Relaxed structures from a DFT study of the reaction N-H* + BCl3 → N-BCl2* + HCl (first ligand exchange) on β-Si3N4(0001) with 6.0 NH2 and 6.0 NH per nm²

They can include metastable forms and reference structures, such as a clean host or a free molecule. Learned potentials proposed many of the starting structures, and made any amorphous part.

A slab (BCl3H45N69Si45), relaxed in r2SCAN+rVV10 with the first 60 atoms held:
163
Lattice="13.1581 0 0 -6.5791 11.3953 0 0 0 25" pbc="T T F"
H 10.907 0.976 6
H 6.859 1.361 6
H 1.971 1.461 6
H 4.328 4.775 6
H 0.28 5.159 6
H 8.55 5.26 6
H -2.251 8.573 6
H 6.859 8.958 6
H 1.971 9.058 6
H 4.546 1.866 6.36
H -0.657 2.727 6.36
H 9.269 3.005 6.359
H -2.033 5.664 6.36
H 5.922 6.525 6.36
H 2.689 6.803 6.359
H 4.546 9.463 6.36
H -0.657 10.323 6.36
H -3.89 10.602 6.359
N 8.772 0 7.197
Si 10.487 0.212 7.197
Si 7.731 1.379 7.197
Si 1.52 2.207 7.197
N -0.203 2.392 7.197
N 4.609 2.426 7.197
N 8.752 2.779 7.197
N 2.193 3.798 7.197
Si 3.908 4.011 7.197
Si 1.152 5.177 7.197
Si 8.099 6.006 7.197
N -1.97 6.225 7.197
N 6.376 6.191 7.197
N 2.173 6.577 7.197
N -4.386 7.597 7.197
Si -2.672 7.809 7.197
Si 7.731 8.975 7.197
Si 1.52 9.804 7.197
N -0.203 9.989 7.197
N 4.609 10.023 7.197
N -4.406 10.375 7.197
N 4.386 0 8.649
N 10.985 1.02 8.649
N 1.97 1.372 8.649
N 6.783 1.406 8.649
Si 5.059 1.591 8.649
Si -1.152 2.42 8.649
Si 9.251 3.586 8.649
N -2.193 3.799 8.649
N 4.406 4.818 8.649
N 0.203 5.205 8.649
N 8.549 5.171 8.649
Si -1.52 5.389 8.649
Si 5.427 6.218 8.649
Si 2.672 7.384 8.649
N 4.386 7.597 8.649
N -2.173 8.617 8.649
N 1.97 8.969 8.649
N 6.782 9.003 8.649
Si 5.059 9.188 8.649
Si -1.152 10.017 8.649
Si -3.908 11.183 8.649
N 8.77 -0.001 10.122
Si 10.49 0.208 10.101
Si 7.739 1.393 10.102
Si 1.506 2.207 10.102
N -0.219 2.395 10.094
N 4.617 2.409 10.097
N 8.761 2.794 10.096
N 2.192 3.798 10.126
Si 3.913 3.994 10.1
Si 1.156 5.184 10.102
Si 8.088 6.008 10.101
N -1.961 6.214 10.095
N 6.363 6.189 10.092
N 2.179 6.588 10.09
N -4.386 7.598 10.124
Si -2.666 7.798 10.102
Si 7.739 8.987 10.104
Si 1.507 9.807 10.093
N -0.218 9.983 10.103
N 4.609 10.01 10.1
N -4.398 10.39 10.097
N 10.973 1.024 11.547
Si 5.418 6.197 11.549
Si 2.679 7.39 11.539
N 1.959 1.38 11.555
N 6.8 1.416 11.555
Si 5.082 1.584 11.56
Si -1.165 2.417 11.556
Si 9.247 3.606 11.56
N 4.406 4.798 11.552
N 0.217 5.228 11.557
N 8.529 5.178 11.555
Si -1.505 5.396 11.562
N 4.391 7.59 11.637
N -2.175 8.6 11.557
N 1.965 8.972 11.552
N 6.796 9.007 11.562
Si 5.078 9.181 11.553
Si -1.163 9.995 11.568
Si -3.908 11.202 11.558
N -2.192 3.808 11.652
N -2.186 11.39 11.659
N -0.154 2.422 12.933
N 4.581 2.455 12.94
N 8.742 2.742 12.943
N 6.421 6.207 12.932
N -2.006 6.269 12.942
N 2.199 6.52 12.944
N 4.573 10.057 12.935
N -4.416 10.338 12.942
Si 10.495 0.242 13.022
Si 7.719 1.378 13.028
Si 1.542 2.212 13.021
Si 3.904 4.015 13.02
Si 1.14 5.158 13.023
Si 8.117 6.001 13.023
Si -2.691 7.831 13.027
Si 7.737 8.964 13.021
Si 1.536 9.86 12.967
N -0.152 9.979 12.966
N 8.785 0.014 13.136
N 2.197 3.804 13.167
N 8.761 7.591 13.159
H 4.192 1.826 13.641
H 9.481 2.715 13.645
H -0.499 3.084 13.628
H -2.374 5.635 13.649
H 3.01 6.361 13.552
H -3.652 10.278 13.619
H 5.996 6.757 13.671
H -0.503 10.637 13.662
H 5.049 9.691 13.759
H 1.949 7.894 14.091
H 3.183 8.945 14.196
N 10.929 1.102 14.437
N 6.744 1.252 14.432
N 2.115 1.4 14.428
N 4.326 4.932 14.417
N 0.154 5.105 14.434
N 8.665 5.194 14.439
N -2.319 8.763 14.422
N 2.17 8.878 14.363
N 6.766 9.008 14.465
H 1.853 0.439 14.583
H 11.895 1.35 14.584
H 8.358 4.253 14.631
H 5.299 5.068 14.645
H -0.453 5.897 14.595
H 6.088 1.983 14.657
H -1.355 8.896 14.691
H 6.643 9.909 14.909
H 3.774 4.778 15.248
H 6.988 8.327 15.178
H -2.862 8.513 15.238
H 10.48 0.773 15.283
H 7.2 0.872 15.252
H 2.1 1.938 15.283
H 0.675 4.908 15.279
H 8.738 5.748 15.279
B 1.985 8.979 15.915
Cl 0.311 8.347 16.371
Cl 2.209 10.716 16.53
Cl 3.309 7.88 16.641

A slab (BCl3H45N69Si45), relaxed in r2SCAN+rVV10 with the first 60 atoms held:
163
Lattice="13.1581 0 0 -6.5791 11.3953 0 0 0 25" pbc="T T F"
H 10.907 0.976 6
H 6.859 1.361 6
H 1.971 1.461 6
H 4.328 4.775 6
H 0.28 5.159 6
H 8.55 5.26 6
H -2.251 8.573 6
H 6.859 8.958 6
H 1.971 9.058 6
H 4.546 1.866 6.36
H -0.657 2.727 6.36
H 9.269 3.005 6.359
H -2.033 5.664 6.36
H 5.922 6.525 6.36
H 2.689 6.803 6.359
H 4.546 9.463 6.36
H -0.657 10.323 6.36
H -3.89 10.602 6.359
N 8.772 0 7.197
Si 10.487 0.212 7.197
Si 7.731 1.379 7.197
Si 1.52 2.207 7.197
N -0.203 2.392 7.197
N 4.609 2.426 7.197
N 8.752 2.779 7.197
N 2.193 3.798 7.197
Si 3.908 4.011 7.197
Si 1.152 5.177 7.197
Si 8.099 6.006 7.197
N -1.97 6.225 7.197
N 6.376 6.191 7.197
N 2.173 6.577 7.197
N -4.386 7.597 7.197
Si -2.672 7.809 7.197
Si 7.731 8.975 7.197
Si 1.52 9.804 7.197
N -0.203 9.989 7.197
N 4.609 10.023 7.197
N -4.406 10.375 7.197
N 4.386 0 8.649
N 10.985 1.02 8.649
N 1.97 1.372 8.649
N 6.783 1.406 8.649
Si 5.059 1.591 8.649
Si -1.152 2.42 8.649
Si 9.251 3.586 8.649
N -2.193 3.799 8.649
N 4.406 4.818 8.649
N 0.203 5.205 8.649
N 8.549 5.171 8.649
Si -1.52 5.389 8.649
Si 5.427 6.218 8.649
Si 2.672 7.384 8.649
N 4.386 7.597 8.649
N -2.173 8.617 8.649
N 1.97 8.969 8.649
N 6.782 9.003 8.649
Si 5.059 9.188 8.649
Si -1.152 10.017 8.649
Si -3.908 11.183 8.649
Si 10.494 0.202 10.106
Si 7.739 1.391 10.103
Si 1.502 2.211 10.101
N -0.223 2.393 10.098
N 4.62 2.418 10.091
N 8.765 2.789 10.095
N 2.191 3.801 10.126
Si 3.913 4 10.101
Si 1.156 5.189 10.104
Si 8.088 6.005 10.103
N -1.958 6.212 10.096
N 6.363 6.188 10.092
N 2.182 6.591 10.095
N -4.384 7.596 10.128
Si -2.664 7.796 10.102
Si 7.74 8.986 10.102
Si 1.504 9.803 10.099
N -0.219 9.989 10.092
N 4.613 10.007 10.098
N -4.402 10.391 10.091
N 2.192 11.39 10.136
Si 2.686 7.389 11.548
Si -1.188 10.022 11.536
Si -3.922 11.211 11.549
N 4.375 0.015 11.626
N 10.983 0.999 11.565
N 1.947 1.387 11.555
N 6.8 1.421 11.557
Si 5.079 1.595 11.552
Si -1.165 2.405 11.565
Si 9.249 3.6 11.559
N 4.41 4.8 11.555
N 0.222 5.238 11.564
N 8.53 5.171 11.556
Si -1.503 5.39 11.563
Si 5.424 6.199 11.554
N 4.395 7.593 11.635
N -2.164 8.603 11.555
N 1.931 8.955 11.572
N 6.8 9.013 11.557
Si 5.084 9.18 11.555
N -2.19 3.801 11.652
N -0.158 2.421 12.943
N 4.573 2.452 12.937
N 8.76 2.718 12.939
N 6.423 6.218 12.937
N -2.016 6.262 12.941
N 4.549 10.038 12.928
N -0.192 10.082 12.922
N -4.407 10.333 12.923
Si 10.484 0.219 13.038
Si 7.72 1.371 13.032
Si 1.537 2.213 13.026
Si 3.907 4.017 13.024
Si 1.149 5.159 13.029
Si 8.118 6.005 13.022
N 2.223 6.522 12.961
Si -2.685 7.834 13.022
Si 7.736 8.966 13.021
Si 1.491 9.852 12.976
N 2.2 3.803 13.172
N -4.385 7.594 13.168
N 2.191 11.382 13.183
H 4.172 1.82 13.629
H 9.503 2.686 13.636
H -0.507 3.075 13.644
H -2.435 5.63 13.624
H 3.042 6.351 13.558
H 6.072 6.885 13.623
H -3.67 10.308 13.626
H -0.492 10.832 13.552
H 4.422 9.44 13.741
H 1.825 7.798 14.036
N 6.724 1.268 14.426
N 2.107 1.387 14.428
N 4.326 4.934 14.414
N 0.153 5.121 14.43
N 8.685 5.18 14.425
N 1.568 8.74 14.447
N -2.278 8.756 14.419
N 6.78 8.914 14.444
N 10.899 1.094 14.454
H -0.537 5.854 14.521
H -1.377 9.189 14.521
H 1.781 0.446 14.589
H 11.871 1.307 14.62
H 6.075 2.011 14.63
H 8.37 4.235 14.587
H 5.286 5.181 14.592
H 0.568 8.616 14.619
H 6.177 9.681 14.695
H 10.441 0.755 15.292
H 7.173 0.901 15.256
H 2.08 1.933 15.278
H 3.811 4.763 15.265
H 0.665 5.026 15.298
H 8.676 5.721 15.278
H -2.662 8.458 15.303
H 7.228 8.531 15.263
Cl 3.979 8.409 15.798
B 2.188 8.858 15.877
Cl 1.962 10.569 16.564
Cl 1.271 7.63 16.937

A slab (BCl3H45N69Si45), relaxed in r2SCAN+rVV10 with the first 60 atoms held:
163
Lattice="13.1581 0 0 -6.5791 11.3953 0 0 0 25" pbc="T T F"
H 10.907 0.976 6
H 6.859 1.361 6
H 1.971 1.461 6
H 4.328 4.775 6
H 0.28 5.159 6
H 8.55 5.26 6
H -2.251 8.573 6
H 6.859 8.958 6
H 1.971 9.058 6
H 4.546 1.866 6.36
H -0.657 2.727 6.36
H 9.268 3.005 6.359
H -2.033 5.664 6.36
H 5.922 6.525 6.36
H 2.69 6.803 6.359
H 4.546 9.463 6.36
H -0.657 10.323 6.36
H -3.89 10.602 6.359
N 8.772 0 7.197
Si 10.487 0.212 7.197
Si 7.731 1.378 7.197
Si 1.52 2.207 7.197
N -0.203 2.392 7.197
N 4.609 2.426 7.197
N 8.752 2.779 7.197
N 2.193 3.798 7.197
Si 3.908 4.011 7.197
Si 1.152 5.177 7.197
Si 8.099 6.006 7.197
N -1.97 6.225 7.197
N 6.376 6.19 7.197
N 2.173 6.577 7.197
N -4.386 7.597 7.197
Si -2.672 7.809 7.197
Si 7.731 8.975 7.197
Si 1.52 9.804 7.197
N -0.203 9.989 7.197
N 4.609 10.023 7.197
N -4.406 10.375 7.197
N 4.386 0 8.649
N 10.985 1.02 8.649
N 1.97 1.372 8.649
N 6.782 1.406 8.649
Si 5.059 1.591 8.649
Si -1.152 2.42 8.649
Si 9.251 3.586 8.649
N -2.193 3.798 8.649
N 4.406 4.818 8.649
N 0.203 5.205 8.649
N 8.549 5.171 8.649
Si -1.52 5.39 8.649
Si 5.427 6.218 8.649
Si 2.672 7.384 8.649
N 4.386 7.597 8.649
N -2.173 8.617 8.649
N 1.97 8.969 8.649
N 6.782 9.003 8.649
Si 5.059 9.188 8.649
Si -1.152 10.017 8.649
Si -3.908 11.183 8.649
N 8.77 -0.001 10.127
Si 10.49 0.207 10.102
Si 7.737 1.394 10.104
Si 1.506 2.206 10.103
N -0.219 2.391 10.094
N 4.619 2.41 10.097
N 8.759 2.794 10.094
N 2.192 3.798 10.127
Si 3.914 3.995 10.101
Si 1.156 5.183 10.101
Si 8.088 6.008 10.102
N -1.963 6.214 10.093
N 6.362 6.191 10.093
N 2.178 6.589 10.09
N -4.386 7.599 10.126
Si -2.665 7.799 10.104
Si 7.739 8.987 10.105
Si 1.507 9.807 10.093
N -0.218 9.983 10.101
N 4.61 10.01 10.102
N -4.397 10.39 10.097
N 10.971 1.02 11.549
Si 2.677 7.389 11.54
N 1.959 1.378 11.555
N 6.801 1.416 11.559
Si 5.083 1.587 11.562
Si -1.165 2.414 11.555
Si 9.246 3.605 11.557
N -2.194 3.804 11.646
N 4.405 4.803 11.552
N 0.212 5.223 11.551
N 8.531 5.178 11.554
Si -1.508 5.39 11.556
Si 5.419 6.199 11.552
N 4.39 7.593 11.65
N -2.172 8.599 11.56
N 1.967 8.974 11.552
N 6.797 9.008 11.563
Si 5.079 9.185 11.558
Si -1.162 9.997 11.566
Si -3.907 11.201 11.559
N -2.185 11.392 11.66
N -0.151 2.424 12.929
N 4.577 2.461 12.938
N 8.746 2.74 12.939
N 6.423 6.208 12.934
N -2.016 6.258 12.936
N 2.184 6.514 12.934
N 4.569 10.067 12.934
N -4.412 10.333 12.942
Si 10.491 0.252 13.031
Si 7.716 1.385 13.037
Si 1.543 2.21 13.021
Si 3.9 4.023 13.02
Si 1.132 5.15 13.017
Si 8.119 6.001 13.024
Si -2.685 7.827 13.031
Si 7.735 8.963 13.023
Si 1.541 9.862 12.969
N -0.147 9.984 12.958
N 8.78 0.016 13.175
N 2.195 3.803 13.168
N 8.765 7.593 13.171
H 4.194 1.832 13.643
H 9.489 2.709 13.638
H -0.493 3.09 13.623
H -2.407 5.623 13.631
H 2.978 6.373 13.565
H -3.657 10.287 13.627
H 6.026 6.801 13.655
H -0.502 10.629 13.664
H 4.896 9.637 13.792
H 1.755 7.877 14.112
H 3.106 8.738 14.216
N 10.925 1.148 14.424
N 6.737 1.299 14.433
N 2.11 1.396 14.43
N 4.319 4.947 14.415
N 0.138 5.095 14.422
N 8.673 5.186 14.434
N -2.287 8.732 14.435
N 2.097 8.826 14.37
H -0.517 5.855 14.543
N 6.756 8.96 14.463
H 1.825 0.443 14.592
H 11.896 1.388 14.557
H 8.367 4.242 14.614
H 5.293 5.094 14.631
H 6.084 2.033 14.653
H -1.327 8.925 14.683
H 6.489 9.855 14.853
H 3.778 4.772 15.249
H 7.119 8.384 15.211
H 7.116 0.847 15.253
H 10.502 0.806 15.277
H 2.088 1.941 15.281
H 0.663 4.966 15.277
H 8.723 5.734 15.281
H -2.814 8.487 15.262
B 1.941 9.03 15.919
Cl 0.34 9.847 16.337
Cl 3.376 10.051 16.518
Cl 2.024 7.335 16.69

A slab (BCl2H44N69Si45), relaxed in r2SCAN+rVV10 with the first 60 atoms held:
161
Lattice="13.1581 0 0 -6.5791 11.3953 0 0 0 25" pbc="T T F"
H 10.907 0.976 6
H 6.859 1.361 6
H 1.971 1.461 6
H 4.328 4.775 6
H 0.28 5.159 6
H 8.55 5.26 6
H -2.251 8.573 6
H 6.859 8.958 6
H 1.971 9.058 6
H 4.546 1.866 6.36
H -0.657 2.727 6.36
H 9.269 3.005 6.359
H -2.033 5.664 6.36
H 5.922 6.525 6.36
H 2.689 6.803 6.359
H 4.546 9.463 6.36
H -0.657 10.323 6.36
H -3.89 10.602 6.359
N 8.772 0 7.197
Si 10.487 0.212 7.197
Si 7.731 1.379 7.197
Si 1.52 2.207 7.197
N -0.203 2.392 7.197
N 4.609 2.426 7.197
N 8.752 2.779 7.197
N 2.193 3.798 7.197
Si 3.908 4.011 7.197
Si 1.152 5.177 7.197
Si 8.099 6.006 7.197
N -1.97 6.225 7.197
N 6.376 6.191 7.197
N 2.173 6.577 7.197
N -4.386 7.597 7.197
Si -2.672 7.809 7.197
Si 7.731 8.975 7.197
Si 1.52 9.804 7.197
N -0.203 9.989 7.197
N 4.609 10.023 7.197
N -4.406 10.375 7.197
N 4.386 0 8.649
N 10.985 1.02 8.649
N 1.97 1.372 8.649
N 6.783 1.406 8.649
Si 5.059 1.591 8.649
Si -1.152 2.42 8.649
Si 9.251 3.586 8.649
N -2.193 3.799 8.649
N 4.406 4.818 8.649
N 0.203 5.205 8.649
N 8.549 5.171 8.649
Si -1.52 5.389 8.649
Si 5.427 6.218 8.649
Si 2.672 7.384 8.649
N 4.386 7.597 8.649
N -2.173 8.617 8.649
N 1.97 8.969 8.649
N 6.782 9.003 8.649
Si 5.059 9.188 8.649
Si -1.152 10.017 8.649
Si -3.908 11.183 8.649
Si 10.492 0.202 10.103
Si 7.738 1.391 10.103
Si 1.505 2.208 10.102
N -0.22 2.392 10.095
N 4.617 2.413 10.094
N 8.761 2.791 10.095
N 2.192 3.799 10.129
Si 3.914 3.998 10.101
Si 1.158 5.188 10.102
Si 8.087 6.007 10.102
N -1.961 6.212 10.094
N 6.361 6.19 10.093
N 2.181 6.591 10.093
N -4.385 7.597 10.13
Si -2.665 7.797 10.102
Si 7.739 8.987 10.101
Si 1.504 9.803 10.102
N -0.22 9.987 10.095
N 4.615 10.009 10.096
N -4.4 10.39 10.094
N 2.192 11.392 10.133
Si 2.675 7.396 11.549
N 4.382 0.003 11.643
N 10.989 1.001 11.557
N 1.95 1.379 11.556
N 6.796 1.422 11.555
Si 5.077 1.588 11.556
Si -1.163 2.408 11.558
Si 9.246 3.603 11.557
N -2.193 3.799 11.648
N 4.411 4.8 11.555
N 0.216 5.226 11.558
N 8.532 5.176 11.556
Si -1.506 5.386 11.557
Si 5.42 6.203 11.555
N 4.39 7.597 11.647
N -2.169 8.6 11.557
N 1.943 8.966 11.566
N 6.796 9.016 11.556
Si 5.079 9.184 11.553
Si -1.172 10.009 11.553
Si -3.916 11.202 11.556
N -0.156 2.422 12.938
N 4.57 2.452 12.939
N 8.75 2.729 12.938
N 6.424 6.218 12.936
N -2.02 6.253 12.936
N 2.206 6.508 12.942
N -0.169 10.037 12.935
N 4.558 10.053 12.931
N -4.408 10.325 12.937
Si 10.476 0.234 13.026
Si 7.717 1.372 13.027
Si 1.538 2.209 13.023
Si 3.903 4.019 13.019
Si 1.144 5.154 13.021
Si 8.119 6.007 13.022
Si -2.683 7.826 13.023
Si 7.724 8.962 13.021
Si 1.519 9.839 13.005
N 8.771 0.005 13.176
N 2.197 3.798 13.178
N -4.388 7.598 13.184
H 4.167 1.821 13.63
H 9.497 2.693 13.63
H -0.502 3.084 13.631
H -2.429 5.62 13.624
H 3.009 6.368 13.563
H 6.077 6.885 13.623
H -3.655 10.287 13.624
H -0.511 10.715 13.616
H 4.28 9.422 13.674
H 1.864 7.869 14.108
N 10.91 1.124 14.433
N 6.728 1.284 14.431
N 2.102 1.383 14.429
N 4.33 4.94 14.414
N 0.147 5.109 14.427
N 8.679 5.179 14.429
N -2.242 8.729 14.427
N 1.919 8.859 14.4
N 6.725 8.902 14.433
H -0.518 5.862 14.535
H 1.789 0.435 14.578
H 11.885 1.334 14.587
H 6.073 2.028 14.619
H 8.364 4.233 14.581
H 5.303 5.148 14.579
H -1.263 8.931 14.572
H 6.132 9.698 14.619
H 10.452 0.816 15.28
H 7.196 0.962 15.267
H 2.06 1.924 15.281
H 3.843 4.709 15.267
H 0.662 4.966 15.286
H 8.651 5.721 15.281
H -2.683 8.421 15.283
H 7.216 8.622 15.271
B 2.125 9.022 15.75
Cl 2.179 10.599 16.579
Cl 2.355 7.601 16.805
